Relaxed surfaces of Pd3Te (I-4)

Miller indices refer to the conventional cell with roughly a = 10.4 Å, c = 5.2 Å. A slab's termination, or an adsorbate's site, needn't be the most stable one. Unless it was free, the lattice is the bulk crystal's, which may come from another functional.

A (110) slab (48 Pd and 16 Te atoms), relaxed in RPBE with the first 32 atoms held:
64
Lattice="2.6289 7.4612 0 -10.5155 0 0 0 0 27.706" pbc="T T F"
Pd -4.181 6.139 6.142
Pd 1.077 6.139 6.142
Pd -5.089 3.37 6.329
Pd 0.169 3.37 6.329
Te -6.789 5.417 6.286
Te -1.531 5.417 6.286
Pd -9.111 0.631 6.643
Pd -3.854 0.631 6.643
Te -6.478 1.235 6.907
Te -1.22 1.235 6.907
Pd -7.914 3.376 7.564
Pd -2.657 3.376 7.564
Pd -8.016 6.45 8.544
Pd -2.758 6.45 8.544
Pd -5.254 5.003 8.636
Pd 0.003 5.003 8.636
Pd -5.102 2.182 9.092
Pd 0.156 2.182 9.092
Pd -7.846 0.694 9.2
Pd -2.588 0.694 9.2
Pd -8.068 4.01 10.249
Pd -2.811 4.01 10.249
Te -6.439 6.121 10.651
Te -1.182 6.121 10.651
Te -6.705 1.952 11.262
Te -1.447 1.952 11.262
Pd -3.821 6.653 11.347
Pd 1.436 6.653 11.347
Pd -9.323 1.256 11.794
Pd -4.065 1.256 11.794
Pd -5.159 4.058 11.855
Pd 0.099 4.058 11.855
Pd -7.896 3.379 13.282
Pd -2.572 3.387 13.304
Pd -1.312 6.229 13.409
Pd -6.598 6.204 13.516
Pd -6.599 0.794 13.82
Pd -1.182 0.835 13.811
Te -3.984 5.532 14.012
Te 1.307 5.572 14.058
Te -4.005 1.344 14.516
Te -9.126 1.267 14.636
Pd -0.121 3.53 14.794
Pd -5.566 3.617 14.854
Pd -2.266 5.177 15.934
Pd 0.027 6.932 16.045
Pd -2.319 2.389 16.125
Pd -5.064 6.672 16.223
Pd -8.044 2.957 16.269
Pd -7.809 5.723 16.306
Pd -5.645 1.293 16.582
Pd 0.086 1.075 16.898
Pd -0.335 3.834 17.637
Pd -5.765 4.116 17.624
Pd -3.012 3.917 18.336
Pd -1.862 6.767 18.259
Pd -7.654 1.168 18.464
Te 0.831 6.035 18.454
Pd -2.209 1.194 18.642
Pd -8.221 3.89 18.89
Te -4.425 6.06 18.869
Pd -7.065 6.645 18.876
Te -4.837 1.995 19.028
Te 0.428 1.965 19.422
